Relaxed point defects in ZnSnBiSb (R3m)

Each is one defect in a periodic cell, named by the atoms that it adds and removes. Nearby atoms may have rearranged, and its site needn't be the most stable one. Unless it was free, the lattice is the bulk crystal's, which may come from another functional.

One Sn vacancy (Bi12Sb12Sn11Zn12), relaxed in r2SCAN+rVV10:
47
Lattice="-11.3158 1.3066 7.3242 2.2632 1.3066 -14.6483 -4.5263 -10.4531 7.3242" pbc="T T T"
Sn 0.024 0.014 -11.256
Sb -2.251 -1.3 -10.029
Zn -2.224 -1.284 -7.333
Bi -2.222 -6.556 -6.817
Bi -4.511 -2.604 -6.805
Bi -6.788 1.353 -6.817
Sn -2.251 -6.556 -3.917
Sn -4.55 -2.627 -3.915
Sn -6.803 1.329 -3.917
Sn -6.823 -6.614 -3.828
Sn -9.14 -2.602 -3.828
Sb 0.245 0.142 -2.981
Sb -9.317 -7.694 -2.945
Sb -11.321 -4.221 -2.945
Sb -6.821 -3.938 -2.701
Sb -2.26 -3.923 -2.705
Sb -4.528 0.005 -2.705
Sb -4.475 -7.865 -2.615
Sb -9.049 0.057 -2.615
Zn -9.049 -7.855 -0.279
Zn -11.327 -3.909 -0.279
Zn 0 0 -0.303
Zn -6.842 -3.95 -0.006
Zn -2.262 -3.943 0.004
Zn -4.546 0.013 0.004
Zn -4.339 -7.938 0.116
Zn -9.044 0.212 0.116
Bi -6.767 -9.093 0.486
Bi -9.116 -5.263 0.527
Bi -11.258 -1.314 0.486
Bi -2.234 -1.29 0.477
Bi -4.541 -5.25 0.554
Bi -6.817 -1.308 0.554
Sn -6.747 -9.197 3.393
Sn -9.083 -5.244 3.43
Sn -4.454 -5.248 3.443
Sn -11.339 -1.245 3.393
Sn -6.772 -1.233 3.443
Sb -6.778 -6.552 4.597
Sb -9.063 -2.593 4.597
Sb -11.341 -6.548 4.734
Zn -6.777 -6.552 7.297
Zn -9.062 -2.593 7.297
Zn -11.484 -6.63 7.493
Bi -9.066 -7.816 7.922
Bi -11.302 -3.943 7.922
Bi -13.583 -7.842 8.743

One Bi vacancy (Bi11Sb12Sn12Zn12), relaxed in r2SCAN+rVV10:
47
Lattice="-11.3158 1.3066 7.3242 2.2632 1.3066 -14.6483 -4.5263 -10.4531 7.3242" pbc="T T T"
Sn -0.006 -0.004 -11.262
Sb -2.26 -1.305 -10.001
Zn -2.309 -1.333 -7.324
Bi -2.261 -6.495 -6.823
Bi -4.558 -2.632 -6.786
Bi -6.755 1.289 -6.823
Sn -2.263 -6.503 -3.942
Sn -4.537 -2.619 -3.905
Sn -6.764 1.291 -3.942
Sn -6.835 -6.557 -3.819
Sn -9.096 -2.64 -3.819
Sb 0.164 0.094 -2.782
Sb -4.493 -7.858 -2.697
Sb -9.227 -7.752 -2.739
Sb -11.327 -4.115 -2.739
Sb -2.265 -3.91 -2.681
Sb -9.052 0.038 -2.697
Sb -4.518 -0.006 -2.681
Sb -6.791 -3.921 -2.64
Zn -13.484 -7.785 -0.076
Zn -4.771 -7.669 -0.058
Zn -9.027 -0.297 -0.058
Zn -9.028 -7.842 -0.045
Zn -11.305 -3.898 -0.045
Zn -2.277 -3.846 -0.005
Zn -4.469 -0.049 -0.005
Zn -6.834 -3.946 0.057
Bi -9.09 -5.248 0.541
Bi -2.166 -1.251 0.501
Bi -6.801 -9.2 0.573
Bi -4.5 -5.15 0.611
Bi -11.368 -1.29 0.573
Bi -6.71 -1.322 0.611
Sn -9.062 -5.232 3.422
Sn -6.749 -9.159 3.456
Sn -4.5 -5.257 3.489
Sn -11.307 -1.266 3.456
Sn -6.803 -1.269 3.489
Sb -11.357 -6.557 4.619
Sb -6.812 -6.543 4.667
Sb -9.072 -2.628 4.667
Zn -11.057 -6.384 7.261
Zn -6.837 -6.55 7.361
Zn -9.091 -2.646 7.361
Bi -9.053 -7.924 7.945
Bi -11.389 -3.878 7.945
Sn -13.564 -7.831 10.157

One Sb vacancy (Bi12Sb11Sn12Zn12), relaxed in r2SCAN+rVV10:
47
Lattice="-11.3158 1.3066 7.3242 2.2632 1.3066 -14.6483 -4.5263 -10.4531 7.3242" pbc="T T T"
Sn 0.046 0.028 -11.218
Sb -2.237 -1.29 -10.009
Zn -2.27 -1.309 -7.299
Bi -4.56 -2.631 -6.795
Bi -2.339 -6.486 -6.62
Bi -6.787 1.22 -6.62
Sn -6.822 -6.516 -3.984
Sn -9.055 -2.648 -3.984
Sn -4.523 -2.61 -3.908
Sn -2.17 -6.583 -3.721
Sn -6.787 1.415 -3.721
Sb -9.065 -7.795 -2.68
Sb -4.565 -7.805 -2.684
Sb -11.284 -3.951 -2.68
Sb -6.797 -3.923 -2.692
Sb -2.274 -3.902 -2.656
Sb -9.043 -0.049 -2.684
Sb -4.517 -0.016 -2.656
Sb 0.04 0.024 -2.7
Zn -4.387 -7.882 0.027
Zn -13.499 -7.792 0.031
Zn -6.813 -3.932 0.029
Zn -9.021 0.144 0.027
Zn -9.08 -7.86 0.052
Zn -11.348 -3.931 0.052
Zn -2.137 -3.95 0.051
Zn -4.49 0.126 0.051
Bi -4.485 -5.218 0.542
Bi -6.763 -1.272 0.542
Bi -2.228 -1.285 0.544
Bi -6.722 -9.119 0.558
Bi -11.259 -1.26 0.558
Bi -9.065 -5.232 0.709
Sn -6.796 -9.131 3.444
Sn -4.496 -5.232 3.432
Sn -11.307 -1.318 3.444
Sn -6.781 -1.276 3.432
Sn -9.124 -5.266 3.616
Zn -11.305 -6.525 4.329
Sb -6.749 -6.518 4.683
Sb -9.02 -2.584 4.683
Zn -6.963 -6.623 7.383
Zn -9.218 -2.717 7.383
Bi -13.188 -7.613 7.717
Bi -9.455 -7.654 7.787
Bi -11.358 -4.359 7.787
Sn -13.559 -7.827 10.62
